Relaxed surfaces of Rb2Mo3TeO12 (P31c)

Miller indices refer to the conventional cell with roughly a = 7.4 Å, c = 12.1 Å. A slab's termination, or an adsorbate's site, needn't be the most stable one. Unless it was free, the lattice is the bulk crystal's, which may come from another functional.

A (0001) slab (6 Mo, 24 O, 4 Rb and 2 Te atoms), relaxed in r2SCAN with the first 9 atoms held:
36
Lattice="7.382 0 0 -3.691 6.393 0 0 0 27.4511" pbc="T T F"
O 0.052 1.659 12.593
Rb 3.691 2.131 12.585
O -2.28 5.519 12.593
O 2.228 5.609 12.593
Te 0 0 13.485
Rb 0 4.262 13.966
O 5.178 1.244 14.935
O 2.179 1.287 14.935
O 3.716 3.862 14.935
Rb 3.691 2.131 8.752
O 0.018 2.533 8.873
O -1.506 5.111 8.873
O 1.488 5.142 8.873
O 1.387 0.814 10.401
O 5.983 0.794 10.401
O 3.703 4.785 10.401
Mo -0.242 2.167 10.511
Mo 1.936 5.1 10.511
Mo -1.693 5.519 10.511
O -1.375 3.486 11.034
O 1.36 3.459 11.034
O 0.015 5.841 11.034
O -0.004 1.592 16.487
O -2.311 5.601 16.487
O 2.315 5.594 16.487
Mo 2.017 0.876 16.593
Mo 5.615 1.309 16.593
Mo 3.441 4.208 16.593
O 3.717 0.544 17.075
O 2.303 2.903 17.075
O 5.053 2.947 17.075
Rb 0 4.262 18.166
O 5.892 0.772 18.666
O 1.414 0.905 18.666
O 3.768 4.716 18.666
Te 0 0 19.475

A (10-10) slab (12 Mo, 48 O, 8 Rb and 4 Te atoms), relaxed in r2SCAN with the first 32 atoms held:
72
Lattice="7.382 0 0 0 12.0328 0 0 0 30.3037" pbc="T T F"
O 0.025 6.974 12.621
Rb 3.691 6.006 13.021
Mo 7.103 8.637 12.979
Rb 3.691 10.641 13.021
O 0.052 10.649 13.493
O 0.01 2.467 13.551
Mo 5.64 2.621 13.824
O 2.179 0.958 13.865
O 5.178 0.958 13.908
Mo 2.021 2.621 14.307
O 1.411 4.633 14.277
O 1.382 8.483 14.343
O 5.919 4.633 14.367
O 5.991 8.483 14.36
O 3.718 3.122 14.599
Te 0 5.524 15.152
Te 0 11.541 15.152
O 3.718 9.138 15.705
O 5.991 2.467 15.944
O 5.919 10.649 15.936
O 1.382 2.467 15.961
Mo 2.021 8.637 15.996
O 1.411 10.649 16.026
O 2.179 6.974 16.439
O 5.178 6.974 16.396
Mo 5.64 8.637 16.48
O 0.052 4.633 16.811
O 0.01 8.483 16.753
Mo 7.103 2.621 17.324
Rb 3.691 4.624 17.283
Rb 3.691 12.022 17.283
O 0.025 0.958 17.683
O 5.62 8.793 7.643
Mo 5.613 8.792 9.323
O 0.374 9.312 9.302
Te 3.858 11.905 9.26
O 3.7 8.747 9.628
O 5.378 10.873 9.62
O 2.089 2.13 9.799
O 5.99 7.182 9.765
O 3.826 4.238 10.067
O 1.652 7.045 10.098
Mo 1.857 8.733 10.132
O 2.562 11.062 10.255
O 4.452 1.196 10.528
Mo 3.32 2.801 10.833
Rb 7.257 4.826 10.802
Rb 0.076 0.189 11.117
O 6.082 9.143 11.627
O 1.539 9.092 11.837
O 5.04 3.092 12.21
O 2.345 3.23 12.288
O 2.345 9.246 18.016
O 5.04 9.109 18.093
O 1.539 3.076 18.467
O 6.082 3.127 18.677
Rb 0.076 6.205 19.187
Mo 3.32 8.818 19.471
Rb 7.257 10.842 19.501
O 4.452 7.212 19.776
O 2.562 5.046 20.049
O 1.652 1.029 20.206
Mo 1.857 2.717 20.172
O 3.826 10.255 20.237
O 5.99 1.166 20.539
O 2.089 8.146 20.505
O 3.7 2.73 20.676
O 5.378 4.856 20.683
Mo 5.613 2.776 20.981
O 0.374 3.295 21.002
Te 3.858 5.889 21.044
O 5.62 2.776 22.661

A (10-12) slab (18 Mo, 72 O, 12 Rb and 6 Te atoms), relaxed in r2SCAN with the first 49 atoms held:
108
Lattice="7.382 0 0 0 17.5576 0 0 0 30.3687" pbc="T T F"
O 0.025 14.869 12.331
Mo 7.103 8.461 12.384
O 2.228 2.071 12.898
O 5.102 2.006 12.96
Te 3.691 3.254 13.01
Te 0 12.032 13.01
O 1.487 5.153 13.213
O 5.87 5.185 13.184
O 6.002 17.055 13.246
O 1.354 17.021 13.277
O 0.052 10.213 13.497
O 1.354 7.874 13.625
O 6.002 7.84 13.656
Rb 3.691 9.864 13.815
Mo 7.103 15.748 13.788
O 3.701 6.447 14.068
Mo 1.949 6.354 14.367
O 1.382 14.649 14.61
O 5.991 14.637 14.622
Mo 5.712 6.002 14.698
Rb 0 2.032 14.821
O 2.179 12.089 14.948
O 5.178 12.12 14.918
O 0.027 6.133 15.263
Rb 3.691 17.091 15.275
O 0.052 16.753 15.605
O 2.3 4.705 15.707
O 5.073 4.693 15.719
O 3.716 2.404 15.8
Mo 2.021 13.551 15.855
O 3.718 14.107 16.02
O 5.102 7.403 16.143
O 2.228 7.337 16.204
Mo 5.64 13.199 16.187
Rb 0 9.259 16.281
O 0.01 12.895 16.262
O 3.716 10.214 16.713
Mo 3.412 3.805 16.765
O 1.411 14.908 17.341
O 5.919 14.974 17.28
Te 3.691 7.377 17.391
Te 0 16.156 17.391
O 2.179 0.529 17.565
O 5.178 0.498 17.595
O 2.311 12.399 17.627
O 5.045 12.366 17.659
O 3.743 5.558 17.879
O 2.311 3.185 18.037
O 5.045 3.218 18.006
O 3.962 2.998 8.173
O 5.317 9.938 8.801
O 2.303 9.727 8.86
O 5.363 12.63 9.056
O 1.857 4.172 9.365
Rb 7.334 14.514 9.489
Mo 3.11 3 9.638
Rb 2.37 6.972 9.733
O 0.215 11.202 9.739
Mo 5.433 11.172 9.95
O 2.251 1.491 10.121
O 4.985 1.684 10.248
Mo 1.809 10.564 10.267
O 5.764 16.621 10.528
O 3.626 11.211 10.613
O 1.561 16.473 10.627
Rb 6.984 3.951 10.965
O 3.857 3.902 11.187
Mo 5.638 0.543 11.39
O 0.025 7.056 11.426
O 1.505 9.238 11.391
O 6.031 9.408 11.357
O 0.001 1.053 11.553
Mo 1.922 0.188 11.706
O 5.96 12.073 11.778
O 1.503 12.05 11.878
O 3.681 17.51 11.928
Rb 3.682 13.988 12.024
Rb 0.09 5.246 17.965
Mo 3.452 11.12 18.152
O 7.36 1.817 18.542
Mo 5.584 1.682 18.764
O 5.33 9.991 18.847
Mo 2 1.349 19.07
O 2.466 10.005 19.101
Rb 3.635 15.298 19.084
O 6.225 7.432 19.306
Rb 0.012 12.493 19.505
O 3.713 1.509 19.628
O 1.927 7.339 19.599
O 3.859 12.188 20.022
O 5.903 17.426 19.976
O 1.359 0.083 20.088
Mo 5.714 8.866 20.142
Rb 3.579 4.745 20.509
O 5.917 2.579 20.735
O 1.411 2.795 20.662
O 0.337 15.271 20.651
O 4.161 8.286 20.784
O 0.182 9.128 20.786
Mo 1.943 8.515 20.883
Mo 6.902 16.692 21.245
O 5.517 10.479 21.57
O 2.584 10.243 21.772
Te 3.973 11.496 21.759
Te 0.016 2.536 21.859
O 0.124 0.697 22.314
O 1.92 7.528 22.256
O 5.791 16.043 22.357

A (11-20) slab (18 Mo, 72 O, 12 Rb and 6 Te atoms), relaxed in r2SCAN with the first 44 atoms held:
108
Lattice="12.0328 0 0 0 12.786 0 0 0 27.03" pbc="T T F"
O 9.138 2.943 11.641
O 3.122 9.843 11.641
O 4.633 5.519 11.698
O 8.483 5.584 11.669
O 2.467 7.202 11.669
O 10.649 7.267 11.698
O 6.974 1.244 11.774
O 0.958 11.542 11.774
Mo 8.637 1.328 12.237
Mo 2.621 11.458 12.237
Mo 2.621 5.549 12.308
Mo 8.637 7.237 12.308
O 10.649 0.784 12.516
O 0.958 5.106 12.467
O 6.974 7.68 12.467
O 4.633 12.002 12.516
O 2.467 0.792 12.587
O 3.122 3.496 12.598
O 9.138 9.29 12.598
O 8.483 11.994 12.587
Mo 2.621 2.172 13.699
Mo 8.637 10.614 13.699
Te 5.524 0 13.978
Te 11.541 0 13.978
O 8.483 1.601 13.988
O 4.633 1.659 14.03
O 0.958 2.531 14.003
Rb 6.006 4.262 13.978
Rb 10.641 4.262 13.978
O 3.122 5.84 14.005
O 9.138 6.946 14.005
Rb 4.624 8.524 13.978
Rb 12.022 8.524 13.978
O 6.974 10.255 14.003
O 10.649 11.127 14.03
O 2.467 11.185 13.988
O 3.122 3.45 15.332
O 9.138 9.336 15.332
O 2.467 0.809 15.36
O 10.649 0.874 15.389
O 4.633 11.912 15.389
O 8.483 11.977 15.36
O 0.958 5.149 15.465
O 6.974 7.637 15.465
O 2.499 4.675 7.328
O 7.803 7.715 7.423
O 9.189 0.281 7.453
O 3.278 12.556 7.473
O 9.373 9.694 8.386
Mo 8.948 8.053 8.629
Mo 2.998 5.484 8.717
Mo 2.538 11.702 8.734
O 0.842 11.948 8.692
O 6.756 0.706 8.773
Mo 8.447 1.061 8.755
O 8.868 2.908 8.808
O 2.384 7.185 8.82
O 10.669 7.152 8.783
O 4.829 5.549 8.875
O 3.043 9.856 8.872
O 8.401 5.634 9.01
Mo 8.529 4.285 10.054
O 2.385 4.652 10.147
Mo 2.624 8.613 10.211
O 9.174 0.467 10.289
O 10.605 4.708 10.31
Te 11.499 6.349 10.302
O 4.621 7.969 10.275
O 8.248 8.038 10.287
O 0.952 8.886 10.338
O 3.182 12.306 10.302
O 6.866 3.968 10.442
Rb 4.682 2.005 10.466
Te 5.692 6.441 10.47
Rb 10.693 10.914 10.474
Rb 6.457 10.859 10.562
Rb 0.185 2.312 10.791
Mo 8.637 0.827 16.12
Mo 8.582 7.776 16.112
Mo 2.645 12.009 16.192
O 6.949 1.254 16.255
O 9.18 2.846 16.288
Mo 2.468 4.869 16.282
O 8.374 5.65 16.348
O 10.53 7.175 16.316
O 3.078 9.955 16.34
O 0.954 11.61 16.339
O 4.606 5.246 16.402
O 0.821 8.535 16.913
O 2.527 6.682 17.036
Rb 6.277 10.437 17.156
O 4.661 8.059 17.26
Mo 8.685 4.221 17.385
Mo 2.733 8.5 17.384
Rb 10.613 10.685 17.519
Rb 11.906 2.284 17.559
O 9.151 0.446 17.719
Rb 4.695 2.376 17.71
O 2.074 4.026 17.728
Te 5.428 6.317 17.74
O 8.269 8.301 17.712
Te 11.709 7.183 17.811
O 3.173 12.46 17.759
O 7.23 3.867 18.253
O 10.031 4.511 18.433
O 10.917 8.332 18.939
O 2.602 8.873 19.016
O 4.455 5.846 19.184
